Relaxed structures from a DFT study of Al on Ni's site paired with one Ni vacancy in Al3Ni (Pnma)

They can include metastable forms and reference structures, such as a clean host or a free molecule. Learned potentials proposed many of the starting structures, and made any amorphous part.

A periodic cell (Al97Ni30), relaxed in r2SCAN:
127
Lattice="-13.1669 0 0 -6.5835 -7.3073 -9.5349 6.5835 -7.3073 9.5349" pbc="T T T"
Al -8.756 -6.908 -8.909
Al -12.024 -6.91 -7.794
Al -5.452 -6.912 -7.768
Ni -12.312 -9.146 -6.87
Ni -5.748 -9.148 -6.843
Al -9.808 -5.499 -6.761
Al -16.409 -5.481 -6.716
Al -14.295 -7.742 -6.54
Al -7.731 -7.729 -6.524
Al -10.959 -7.724 -5.404
Al -4.457 -7.74 -5.331
Al -6.51 -5.494 -5.269
Al -13.072 -5.522 -5.171
Ni -9.029 -9.163 -5.063
Ni -15.608 -9.152 -5.033
Ni -10.654 -5.5 -4.452
Ni -4.188 -5.5 -4.467
Al -13.222 -9.15 -4.386
Al -6.685 -9.147 -4.351
Al -15.328 -11.389 -4.148
Al -8.755 -11.388 -4.135
Al -15.338 -6.913 -4.143
Al -8.65 -6.91 -4.1
Al -15.337 -4.086 -4.112
Al -8.654 -4.092 -4.132
Al -12.068 -4.102 -3.075
Al -12.043 -11.388 -3.037
Al -5.467 -11.385 -3.011
Al -12.039 -6.913 -3.022
Al -5.548 -6.882 -3.011
Al -5.452 -4.081 -3.044
Al -9.932 -9.141 -2.803
Al -3.369 -9.142 -2.786
Ni -14.027 -5.512 -2.672
Ni -12.302 -9.15 -2.124
Ni -5.75 -9.136 -2.114
Ni -12.291 -1.853 -2.14
Ni -5.74 -1.862 -2.096
Al -9.822 -12.813 -1.992
Al -3.236 -12.784 -1.991
Al -9.774 -5.5 -1.995
Al -3.242 -5.525 -1.989
Al -14.29 -10.555 -1.762
Al -14.289 -7.743 -1.753
Al -7.66 -3.395 -1.77
Al -7.722 -10.562 -1.746
Al -7.747 -7.713 -1.725
Al -14.269 -3.275 -1.725
Al -10.994 -10.57 -0.654
Al -11.18 -3.371 -0.664
Al -4.377 -3.29 -0.663
Al -4.425 -10.556 -0.645
Al -10.998 -7.755 -0.632
Al -4.428 -7.741 -0.647
Al -6.517 -5.553 -0.485
Al -13.12 -12.777 -0.398
Al -6.513 -12.776 -0.409
Al -13.123 -5.533 -0.397
Ni -9.021 -9.17 -0.26
Ni -2.434 -9.153 -0.278
Ni -2.419 -1.847 -0.271
Al -9.058 -1.855 -0.204
Ni -10.737 -12.789 0.278
Ni -4.151 -12.798 0.268
Ni -10.734 -5.527 0.267
Ni -4.148 -5.511 0.268
Al -6.642 -9.171 0.409
Al -0.058 -9.156 0.399
Al -6.463 -1.832 0.374
Al -0.071 -1.846 0.441
Al -2.181 -11.39 0.614
Al -8.722 -6.947 0.635
Al -2.172 -6.918 0.633
Al -8.725 -4.243 0.596
Al -2.163 -4.094 0.642
Al -8.766 -14.102 0.651
Al -8.753 -11.368 0.665
Al -5.453 -11.386 1.747
Al 1.131 -11.381 1.743
Al -5.464 -6.923 1.736
Al 1.125 -6.924 1.747
Al -5.459 -4.096 1.727
Al 1.126 -4.095 1.768
Al -9.937 -9.155 1.986
Al -3.36 -9.143 1.968
Al -3.366 -1.857 1.967
Ni -7.429 -12.797 2.138
Ni -0.856 -12.802 2.055
Ni -7.438 -5.517 2.142
Ni -0.857 -5.507 2.113
Al -9.979 -1.818 2.174
Ni -5.719 -9.165 2.666
Ni 0.853 -9.159 2.662
Al -9.821 -5.523 2.793
Al -3.237 -5.501 2.775
Al -7.702 -10.568 3.037
Al -1.133 -10.566 2.988
Al -7.694 -7.747 3.036
Al -1.117 -7.739 3.006
Al -7.721 -3.254 2.978
Al -1.133 -3.268 3.019
Al -4.371 -10.581 4.124
Al 2.186 -10.557 4.122
Al -4.411 -7.736 4.108
Al 2.183 -7.739 4.118
Al -4.419 -3.269 4.111
Al 2.138 -3.276 4.17
Al -6.518 -5.477 4.358
Al 0.068 -5.491 4.365
Ni -9.009 -9.155 4.508
Ni -2.427 -9.143 4.453
Ni -4.139 -5.503 5.035
Al -6.624 -9.165 5.149
Ni 2.439 -5.504 5.05
Al -0.061 -9.169 5.155
Al -8.741 -6.918 5.416
Al -2.158 -6.91 5.38
Al -5.493 -6.91 6.446
Al 1.143 -6.921 6.495
Al -3.353 -9.166 6.674
Al 3.239 -9.165 6.75
Ni -7.446 -5.489 6.874
Ni -0.852 -5.488 6.864
Al -7.687 -7.737 7.8
Al -1.076 -7.697 7.751
Al 2.211 -7.716 8.861
Al -4.587 -7.63 8.856

A periodic cell (Al97Ni30), relaxed in r2SCAN:
127
Lattice="-13.1669 0 0 -6.5835 -7.3073 -9.5349 6.5835 -7.3073 9.5349" pbc="T T T"
Al -8.779 -6.874 -8.913
Al -15.39 -6.902 -8.835
Al -5.452 -6.927 -7.806
Al -12.067 -6.888 -7.718
Ni -5.744 -9.18 -6.93
Ni -12.313 -9.143 -6.843
Al -9.81 -5.47 -6.75
Al -16.464 -5.507 -6.66
Al -7.733 -7.759 -6.576
Al -14.328 -7.755 -6.511
Al -4.419 -7.757 -5.481
Al -10.956 -7.735 -5.381
Al -6.436 -5.611 -5.361
Al -13.054 -5.56 -5.173
Ni -9.013 -9.164 -5.068
Ni -15.621 -9.163 -5.043
Ni -10.67 -5.501 -4.45
Al -13.23 -9.129 -4.369
Al -6.654 -9.139 -4.384
Al -15.295 -4.247 -4.319
Al -15.353 -11.37 -4.115
Al -8.745 -11.388 -4.137
Al -15.403 -6.967 -4.115
Al -8.656 -6.922 -4.127
Al -8.662 -4.094 -4.145
Al -5.362 -7.023 -3.121
Al -5.908 -4.468 -3.084
Al -12.018 -11.375 -3.026
Al -5.477 -11.368 -3.041
Al -12.042 -6.913 -3.007
Al -12.111 -4.109 -3.018
Ni -3.827 -3.36 -2.991
Al -3.379 -9.166 -2.773
Al -9.916 -9.14 -2.792
Ni -14.074 -5.544 -2.7
Al -5.74 -1.985 -2.267
Ni -5.761 -9.165 -2.094
Ni -12.293 -9.148 -2.112
Ni -12.324 -1.868 -2.119
Al -9.833 -12.797 -1.991
Al -3.224 -12.833 -1.972
Al -9.786 -5.543 -2.014
Al -3.312 -5.489 -1.95
Al -14.479 -3.215 -1.903
Al -14.28 -10.544 -1.751
Al -14.284 -7.762 -1.752
Al -7.731 -10.573 -1.728
Al -7.692 -7.683 -1.736
Al -7.93 -3.423 -1.689
Al -10.988 -3.272 -0.662
Al -10.997 -10.572 -0.634
Al -4.451 -10.559 -0.626
Al -11.007 -7.759 -0.62
Al -4.468 -7.721 -0.637
Al -4.358 -3.326 -0.607
Al -13.13 -5.468 -0.452
Al -4.508 -0.386 -0.498
Al -6.553 -12.813 -0.381
Al -13.108 -12.725 -0.383
Al -6.559 -5.492 -0.41
Ni -9.025 -9.161 -0.266
Ni -2.464 -9.139 -0.291
Ni -9.019 -1.841 -0.257
Ni -2.45 -1.787 -0.273
Ni -10.754 -5.521 0.239
Ni -10.751 -12.802 0.267
Ni -4.177 -12.775 0.298
Ni -4.164 -5.523 0.348
Al -6.673 -9.175 0.416
Al -0.08 -9.164 0.407
Al -0.074 -1.936 0.362
Al -6.667 -1.859 0.457
Al -2.195 -11.381 0.598
Al -8.742 -6.915 0.613
Al -2.185 -6.895 0.579
Al -2.148 -4.074 0.618
Al -8.778 -11.4 0.668
Al -8.79 -4.115 0.679
Al 1.106 -6.913 1.733
Al 1.124 -4.105 1.716
Al -5.49 -11.385 1.762
Al 1.161 -11.4 1.808
Al -5.5 -6.918 1.765
Al -5.477 -4.087 1.768
Ni -0.868 -12.805 2.037
Al -9.968 -9.167 1.994
Al -3.404 -9.158 1.952
Al -9.948 -1.884 1.963
Al -3.375 -1.855 1.975
Ni -7.462 -12.813 2.149
Ni -7.462 -5.502 2.139
Ni -0.867 -5.495 2.068
Ni -5.751 -9.159 2.668
Ni 0.836 -9.142 2.655
Al -9.838 -5.534 2.785
Al -3.234 -5.505 2.763
Al -1.163 -10.574 2.946
Al -1.198 -7.718 2.917
Al -7.734 -10.539 2.999
Al -7.744 -7.771 3.015
Al -7.718 -3.258 3.032
Al -1.127 -3.273 3.005
Al -4.419 -10.584 4.147
Al -4.437 -7.738 4.114
Al 2.175 -7.74 4.143
Al -4.41 -3.254 4.129
Al 2.155 -3.271 4.098
Al 2.064 -10.633 4.227
Al 0.054 -5.491 4.318
Ni -2.475 -9.152 4.437
Al -6.493 -5.463 4.352
Ni -9.062 -9.184 4.593
Al -0.157 -9.048 4.941
Ni -4.14 -5.496 5.018
Ni 2.43 -5.489 5.036
Al -6.659 -9.165 5.16
Al -8.645 -6.821 5.319
Al -2.17 -6.913 5.376
Al -5.444 -6.91 6.477
Al 1.065 -6.819 6.505
Al -3.376 -9.162 6.697
Al 3.35 -8.521 6.883
Ni -7.413 -5.453 6.876
Ni -0.876 -5.495 6.88
Al -1.261 -7.67 7.829
Al -7.561 -7.652 7.873
Al -4.415 -7.735 8.867

A periodic cell (Al97Ni30), relaxed in r2SCAN:
127
Lattice="-13.1669 0 0 -6.5835 -7.3073 -9.5349 6.5835 -7.3073 9.5349" pbc="T T T"
Al -8.745 -6.916 -8.925
Al -15.367 -6.91 -8.827
Al -12.034 -6.917 -7.774
Al -5.444 -6.931 -7.818
Ni -5.728 -9.159 -6.901
Ni -12.297 -9.149 -6.844
Al -9.8 -5.496 -6.772
Al -16.413 -5.48 -6.72
Al -7.719 -7.751 -6.549
Al -14.284 -7.745 -6.498
Al -4.406 -7.76 -5.429
Al -10.949 -7.735 -5.394
Al -6.518 -5.558 -5.329
Al -13.076 -5.508 -5.155
Ni -9.016 -9.172 -5.07
Ni -15.598 -9.159 -5.042
Ni -10.655 -5.512 -4.466
Ni -4.206 -5.513 -4.47
Al -13.213 -9.15 -4.372
Al -6.656 -9.159 -4.388
Al -15.331 -11.393 -4.14
Al -8.746 -11.39 -4.146
Al -15.355 -6.922 -4.129
Al -8.64 -6.928 -4.115
Al -15.339 -4.103 -4.128
Al -8.639 -4.107 -4.14
Al -5.5 -6.982 -3.062
Al -5.724 -4.289 -3.067
Al -12.038 -11.394 -3.036
Al -5.475 -11.362 -3.049
Al -12.036 -6.915 -3.019
Al -12.028 -4.111 -3.025
Al -3.368 -9.155 -2.79
Al -9.919 -9.143 -2.803
Ni -14.027 -5.516 -2.67
Al -5.804 -1.897 -2.194
Ni -12.296 -9.152 -2.119
Ni -5.752 -9.157 -2.115
Ni -12.279 -1.861 -2.122
Al -9.834 -12.784 -2.001
Al -3.237 -12.776 -1.99
Al -9.782 -5.556 -2.004
Al -3.28 -5.521 -2.009
Al -14.287 -10.557 -1.766
Al -14.292 -7.75 -1.759
Al -7.721 -10.566 -1.739
Al -7.726 -7.709 -1.72
Al -7.917 -3.454 -1.69
Al -14.244 -3.292 -1.735
Al -10.968 -3.275 -0.652
Al -10.989 -10.576 -0.648
Al -4.44 -10.565 -0.643
Al -10.992 -7.761 -0.622
Al -4.446 -7.747 -0.647
Al -4.382 -3.321 -0.625
Al -6.55 -5.517 -0.47
Al -13.092 -12.79 -0.413
Al -6.529 -12.813 -0.399
Al -13.099 -5.525 -0.415
Ni -9.017 -9.174 -0.251
Ni -2.446 -9.157 -0.289
Ni -2.434 -1.851 -0.299
Ni -8.995 -1.849 -0.246
Ni -10.731 -12.805 0.275
Ni -4.15 -12.797 0.277
Ni -10.732 -5.521 0.265
Ni -4.155 -5.519 0.268
Al -6.651 -9.181 0.417
Al -0.067 -9.162 0.387
Al -0.041 -1.857 0.386
Al -6.642 -1.836 0.465
Al -2.18 -11.399 0.586
Al -8.724 -6.915 0.62
Al -2.178 -6.912 0.597
Al -2.152 -4.096 0.628
Al -8.753 -11.403 0.657
Al -8.757 -4.119 0.68
Al -5.466 -11.396 1.749
Al 1.138 -11.39 1.748
Al -5.478 -6.925 1.732
Al 1.127 -6.923 1.747
Al -5.467 -4.096 1.741
Al 1.135 -4.091 1.722
Al -3.389 -9.153 1.948
Ni -0.853 -12.818 2.019
Al -9.945 -9.174 1.994
Al -9.926 -1.858 1.988
Al -3.356 -1.865 1.97
Ni -7.435 -12.817 2.141
Ni -7.442 -5.508 2.141
Ni -0.853 -5.502 2.08
Ni 0.842 -9.163 2.642
Ni -5.733 -9.171 2.675
Al -9.822 -5.528 2.786
Al -3.233 -5.514 2.762
Al -1.17 -10.587 2.938
Al -1.168 -7.729 2.942
Al -7.711 -10.577 3.031
Al -7.708 -7.752 3.026
Al -7.693 -3.263 3.032
Al -1.118 -3.272 3.003
Al -4.384 -10.592 4.131
Al -4.424 -7.739 4.109
Al 2.166 -7.743 4.143
Al -4.411 -3.271 4.119
Al 2.177 -3.268 4.105
Al 2.135 -10.558 4.194
Al 0.058 -5.482 4.328
Ni -2.447 -9.152 4.444
Al -6.518 -5.509 4.369
Ni -9.031 -9.164 4.5
Al -0.11 -9.135 4.957
Ni -4.143 -5.503 5.02
Ni 2.439 -5.493 5.036
Al -6.643 -9.171 5.168
Al -8.737 -6.914 5.403
Al -2.159 -6.912 5.371
Al -5.447 -6.918 6.492
Al 1.094 -6.813 6.499
Al -3.342 -9.17 6.698
Al 3.383 -9.161 6.785
Ni -7.438 -5.497 6.876
Ni -0.871 -5.482 6.872
Al -7.655 -7.732 7.795
Al -1.298 -7.632 7.827
Al -4.381 -7.733 8.863
Al 2.197 -7.699 8.914

A periodic cell (Al97Ni30), relaxed in r2SCAN:
127
Lattice="-13.1669 0 0 -6.5835 -7.3073 -9.5349 6.5835 -7.3073 9.5349" pbc="T T T"
Al -15.353 -6.886 -8.882
Al -8.644 -6.887 -8.865
Al -12.043 -6.881 -7.771
Al -5.543 -6.88 -7.812
Ni -12.309 -9.123 -6.867
Ni -5.746 -9.124 -6.89
Al -16.435 -5.48 -6.776
Al -9.761 -5.481 -6.751
Al -14.305 -7.713 -6.501
Al -7.734 -7.711 -6.505
Al -4.401 -7.723 -5.479
Al -11.025 -7.734 -5.394
Al -6.541 -5.48 -5.356
Al -13.129 -5.48 -5.167
Ni -9.023 -9.166 -5.035
Ni -15.603 -9.143 -5.05
Ni -10.734 -5.48 -4.489
Ni -4.176 -5.48 -4.532
Al -13.239 -9.156 -4.366
Al -6.631 -9.16 -4.358
Al -15.348 -11.377 -4.156
Al -8.783 -6.933 -4.196
Al -8.783 -4.028 -4.197
Al -8.738 -11.387 -4.118
Al -15.371 -6.904 -4.114
Al -15.371 -4.057 -4.114
Al -5.276 -7.024 -3.073
Al -5.276 -3.937 -3.073
Al -12.042 -11.374 -3.023
Al -5.448 -11.381 -3.025
Al -12.095 -6.917 -3.045
Al -12.095 -4.043 -3.045
Al -9.941 -9.165 -2.784
Al -3.339 -9.164 -2.779
Ni -14.046 -5.48 -2.663
Al -7.371 -5.48 -2.608
Ni -5.707 -9.174 -2.086
Ni -12.321 -9.146 -2.105
Ni -12.321 -1.815 -2.105
Ni -5.707 -1.786 -2.086
Al -9.821 -12.788 -1.969
Al -3.223 -12.788 -1.985
Al -9.977 -5.48 -2.028
Al -3.234 -5.48 -1.95
Al -14.307 -10.558 -1.758
Al -7.702 -10.586 -1.723
Al -7.674 -7.841 -1.737
Al -14.304 -7.722 -1.743
Al -14.304 -3.239 -1.743
Al -7.674 -3.12 -1.737
Al -11.009 -7.723 -0.65
Al -11.009 -3.238 -0.65
Al -4.37 -10.577 -0.615
Al -11.002 -10.545 -0.63
Al -4.422 -7.725 -0.619
Al -4.422 -3.236 -0.619
Al -13.101 -12.788 -0.511
Al -6.484 -12.788 -0.377
Al -13.104 -5.481 -0.414
Ni -9.022 -9.149 -0.269
Ni -2.436 -9.129 -0.275
Ni -9.021 -1.812 -0.269
Ni -2.435 -1.832 -0.275
Al -6.493 -5.481 -0.216
Ni -10.782 -12.788 0.292
Ni -4.066 -12.787 0.337
Ni -10.727 -5.48 0.265
Ni -4.139 -5.48 0.3
Al -6.629 -9.18 0.422
Al -0.075 -9.138 0.395
Al -6.629 -1.78 0.422
Al -0.075 -1.823 0.395
Al -8.745 -6.893 0.605
Al -2.16 -6.897 0.641
Al -8.745 -4.068 0.605
Al -2.16 -4.064 0.641
Al -8.77 -11.382 0.653
Al -2.06 -11.381 0.67
Al 1.041 -11.388 1.723
Al 1.117 -6.9 1.731
Al 1.117 -4.06 1.731
Al -5.46 -11.387 1.764
Al -5.426 -6.909 1.794
Al -5.426 -4.052 1.794
Al -9.948 -9.125 1.964
Al -3.35 -9.136 1.982
Al -9.948 -1.836 1.964
Al -3.35 -1.825 1.982
Ni -7.448 -12.788 2.12
Ni -7.436 -5.48 2.122
Ni -0.851 -5.48 2.107
Ni 0.837 -9.144 2.645
Ni -5.726 -9.146 2.667
Al -9.824 -5.48 2.767
Al -3.21 -5.48 2.803
Al -7.722 -10.555 3.034
Al -1.15 -10.557 3.03
Al -7.715 -7.726 2.999
Al -1.123 -7.714 3.024
Al -7.715 -3.235 2.999
Al -1.123 -3.247 3.024
Al -4.441 -10.534 4.141
Al 2.182 -10.544 4.056
Al -4.412 -7.715 4.144
Al 2.161 -7.717 4.112
Al -4.412 -3.246 4.144
Al 2.161 -3.244 4.112
Al -6.513 -5.48 4.365
Al 0.072 -5.48 4.359
Ni -9.019 -9.125 4.485
Ni -2.44 -9.103 4.499
Ni 2.433 -5.48 5.025
Ni -4.139 -5.481 5.051
Al -6.656 -9.112 5.169
Al -0.047 -9.107 5.177
Al -8.765 -6.891 5.379
Al -2.155 -6.881 5.417
Al -5.458 -6.894 6.512
Al 1.135 -6.887 6.51
Al -3.358 -9.103 6.75
Al 3.245 -9.105 6.756
Ni -7.443 -5.48 6.814
Ni -0.845 -5.48 6.906
Al -7.724 -7.71 7.777
Al -1.119 -7.682 7.811
Al -4.419 -7.723 8.905
Al 2.214 -7.691 8.92

A periodic cell (Al97Ni30), relaxed in r2SCAN:
127
Lattice="-13.1669 0 0 -6.5835 -7.3073 -9.5349 6.5835 -7.3073 9.5349" pbc="T T T"
Al -15.343 -6.89 -8.885
Al -8.773 -6.892 -8.888
Al -12.03 -6.881 -7.779
Al -5.482 -6.89 -7.794
Ni -12.318 -9.15 -6.894
Ni -5.737 -9.128 -6.879
Al -16.407 -5.481 -6.766
Al -9.858 -5.48 -6.681
Al -14.296 -7.727 -6.52
Al -7.736 -7.714 -6.513
Al -11.064 -7.704 -5.453
Al -4.38 -7.726 -5.466
Al -13.065 -5.481 -5.169
Al -6.515 -5.481 -5.231
Ni -15.59 -9.139 -5.05
Ni -9.045 -9.128 -5.044
Ni -4.149 -5.481 -4.516
Al -13.232 -9.158 -4.361
Al -6.65 -9.114 -4.372
Al -8.921 -6.905 -4.155
Al -8.921 -4.056 -4.156
Al -15.337 -11.375 -4.13
Al -8.751 -11.369 -4.129
Al -15.342 -6.899 -4.122
Al -15.342 -4.062 -4.122
Al -5.287 -6.995 -3.058
Al -11.991 -6.932 -3.079
Al -11.991 -4.029 -3.079
Al -5.287 -3.966 -3.058
Al -12.045 -11.383 -3.018
Al -5.458 -11.378 -3.034
Al -9.958 -9.162 -2.779
Al -3.322 -9.151 -2.774
Ni -13.956 -5.481 -2.706
Al -7.434 -5.481 -2.626
Ni -12.318 -9.158 -2.097
Ni -5.713 -9.155 -2.112
Ni -12.318 -1.804 -2.097
Ni -5.713 -1.806 -2.112
Al -9.814 -12.788 -1.98
Al -3.233 -12.788 -1.991
Al -3.175 -5.48 -1.961
Al -10.001 -5.481 -1.926
Al -7.686 -7.851 -1.754
Al -7.685 -3.11 -1.754
Al -14.298 -10.561 -1.733
Al -7.7 -10.587 -1.724
Al -14.256 -7.713 -1.746
Al -14.256 -3.248 -1.746
Al -11.01 -10.562 -0.627
Al -4.412 -10.556 -0.641
Al -11.038 -7.729 -0.619
Al -4.418 -7.728 -0.618
Al -11.038 -3.232 -0.619
Al -4.418 -3.233 -0.618
Al -13.12 -12.788 -0.398
Al -6.53 -12.788 -0.393
Al -13.096 -5.481 -0.4
Ni -9.036 -9.143 -0.278
Ni -2.432 -9.131 -0.278
Ni -9.036 -1.819 -0.278
Ni -2.432 -1.83 -0.278
Al -6.489 -5.481 -0.234
Ni -4.157 -12.788 0.247
Ni -10.739 -12.788 0.279
Ni -10.731 -5.481 0.327
Ni -4.127 -5.481 0.271
Al -6.648 -9.158 0.418
Al -0.076 -9.148 0.411
Al -6.648 -1.802 0.418
Al -0.076 -1.813 0.411
Al -8.759 -11.378 0.65
Al -2.189 -11.376 0.647
Al -8.742 -6.894 0.601
Al -2.155 -6.901 0.641
Al -8.742 -4.068 0.601
Al -2.155 -4.06 0.641
Al 1.101 -11.379 1.741
Al -5.446 -11.387 1.756
Al -5.424 -6.893 1.785
Al 1.11 -6.897 1.763
Al -5.424 -4.067 1.785
Al 1.11 -4.064 1.763
Al -9.94 -9.114 1.966
Al -3.356 -9.104 1.973
Al -3.356 -1.857 1.973
Al -9.94 -1.847 1.966
Ni -7.44 -12.788 2.133
Ni -0.882 -12.788 2.103
Ni -7.432 -5.481 2.109
Ni -0.853 -5.481 2.107
Ni -5.735 -9.118 2.641
Ni 0.846 -9.14 2.655
Al -9.807 -5.48 2.772
Al -3.201 -5.48 2.805
Al -1.153 -10.554 3.021
Al -7.713 -10.542 3.015
Al -7.713 -7.709 3.006
Al -1.13 -7.723 3.029
Al -7.713 -3.252 3.006
Al -1.13 -3.238 3.029
Al -4.481 -10.565 4.081
Al 2.203 -10.543 4.069
Al -4.423 -7.723 4.141
Al 2.168 -7.725 4.127
Al -4.423 -3.238 4.141
Al 2.168 -3.236 4.127
Al -6.522 -5.481 4.367
Al 0.052 -5.481 4.362
Ni -9.007 -9.129 4.485
Ni -2.461 -9.141 4.49
Ni -4.146 -5.481 5.041
Ni 2.433 -5.481 5.022
Al -0.067 -9.154 5.163
Al -6.648 -9.11 5.174
Al -8.754 -6.893 5.404
Al -2.168 -6.899 5.406
Al -5.461 -6.886 6.517
Al 1.126 -6.89 6.501
Al -3.375 -9.107 6.756
Al 3.262 -9.118 6.761
Ni -7.443 -5.481 6.877
Ni -0.856 -5.481 6.868
Al -7.715 -7.707 7.802
Al -1.117 -7.681 7.81
Al -4.427 -7.706 8.907
Al 2.171 -7.712 8.894

A periodic cell (Al97Ni30), relaxed in r2SCAN:
127
Lattice="-13.1669 0 0 -6.5835 -7.3073 -9.5349 6.5835 -7.3073 9.5349" pbc="T T T"
Al -15.338 -6.891 -8.888
Al -8.76 -6.892 -8.9
Al -12.067 -6.901 -7.797
Al -5.466 -6.897 -7.805
Ni -12.334 -9.142 -6.872
Ni -5.718 -9.14 -6.881
Al -16.411 -5.481 -6.765
Al -9.843 -5.482 -6.758
Al -14.308 -7.72 -6.496
Al -7.712 -7.736 -6.535
Al -4.374 -7.723 -5.468
Al -11.039 -7.727 -5.422
Al -13.119 -5.482 -5.164
Al -6.495 -5.482 -5.241
Ni -9.029 -9.156 -5.061
Ni -15.593 -9.132 -5.029
Ni -10.737 -5.482 -4.476
Ni -4.156 -5.482 -4.51
Al -13.231 -9.136 -4.354
Al -6.637 -9.131 -4.372
Al -15.296 -11.394 -4.159
Al -8.822 -6.958 -4.184
Al -8.822 -4.005 -4.184
Al -8.747 -11.383 -4.141
Al -15.353 -6.899 -4.092
Al -15.353 -4.064 -4.092
Al -12.063 -11.384 -3.035
Al -5.454 -11.383 -3.034
Al -5.268 -7.012 -3.049
Al -12.087 -6.923 -3.038
Al -12.087 -4.041 -3.038
Al -5.268 -3.951 -3.049
Al -9.952 -9.183 -2.796
Al -3.333 -9.171 -2.773
Al -7.396 -5.482 -2.664
Ni -14.034 -5.482 -2.622
Ni -5.722 -9.156 -2.104
Ni -12.309 -9.136 -2.095
Ni -12.309 -1.827 -2.095
Ni -5.722 -1.807 -2.104
Al -9.822 -12.789 -1.996
Al -3.239 -12.789 -1.99
Al -9.976 -5.481 -2.018
Al -3.224 -5.482 -1.923
Al -7.707 -7.844 -1.763
Al -7.707 -3.119 -1.763
Al -14.285 -10.553 -1.736
Al -7.705 -10.591 -1.737
Al -14.298 -7.727 -1.727
Al -14.298 -3.236 -1.727
Al -11.008 -10.565 -0.646
Al -4.414 -10.565 -0.64
Al -10.976 -7.719 -0.631
Al -4.411 -7.745 -0.607
Al -10.976 -3.245 -0.631
Al -4.411 -3.218 -0.607
Al -13.107 -12.789 -0.395
Al -6.525 -12.789 -0.404
Al -13.066 -5.482 -0.389
Ni -9.027 -9.163 -0.284
Ni -2.431 -9.142 -0.257
Al -6.492 -5.482 -0.298
Ni -9.027 -1.8 -0.284
Ni -2.431 -1.821 -0.257
Ni -10.731 -12.789 0.269
Ni -4.156 -12.789 0.282
Ni -10.653 -5.482 0.311
Ni -4.179 -5.482 0.325
Al -6.656 -9.152 0.419
Al -0.05 -9.124 0.401
Al -6.656 -1.811 0.419
Al -0.05 -1.839 0.401
Al -8.754 -11.38 0.647
Al -2.177 -11.379 0.635
Al -8.657 -6.897 0.629
Al -2.169 -6.894 0.65
Al -8.656 -4.067 0.629
Al -2.169 -4.069 0.65
Al -5.483 -11.37 1.738
Al 1.117 -11.373 1.73
Al -5.466 -6.904 1.79
Al 1.14 -6.887 1.754
Al -5.466 -4.059 1.79
Al 1.14 -4.076 1.754
Al -9.922 -9.104 1.963
Al -3.37 -9.114 1.988
Al -9.922 -1.86 1.963
Al -3.37 -1.849 1.987
Ni -7.451 -12.789 2.133
Ni -0.869 -12.789 2.098
Ni -0.843 -5.482 2.101
Ni -5.75 -9.128 2.663
Ni 0.865 -9.13 2.654
Al -9.735 -5.481 2.773
Al -3.221 -5.482 2.801
Al -7.725 -10.55 3.039
Al -1.129 -10.535 2.999
Al -7.729 -7.676 3.027
Al -1.113 -7.715 3.018
Al -7.729 -3.287 3.027
Al -1.112 -3.248 3.018
Al -4.456 -10.543 4.112
Al 2.209 -10.547 4.067
Al -4.435 -7.718 4.145
Al 2.18 -7.724 4.138
Al -4.435 -3.245 4.145
Al 2.18 -3.239 4.138
Al -6.538 -5.482 4.269
Al 0.074 -5.482 4.355
Ni -9.009 -9.138 4.506
Ni -2.446 -9.114 4.474
Ni -4.153 -5.482 5.038
Ni 2.45 -5.481 5.017
Al -6.648 -9.134 5.18
Al -0.054 -9.139 5.162
Al -8.712 -6.877 5.376
Al -2.164 -6.888 5.393
Al -5.48 -6.887 6.499
Al 1.129 -6.888 6.501
Al -3.369 -9.088 6.738
Al 3.251 -9.099 6.762
Ni -7.45 -5.482 6.911
Ni -0.852 -5.482 6.863
Al -7.702 -7.718 7.799
Al -1.121 -7.679 7.798
Al -4.425 -7.705 8.889
Al 2.169 -7.706 8.895
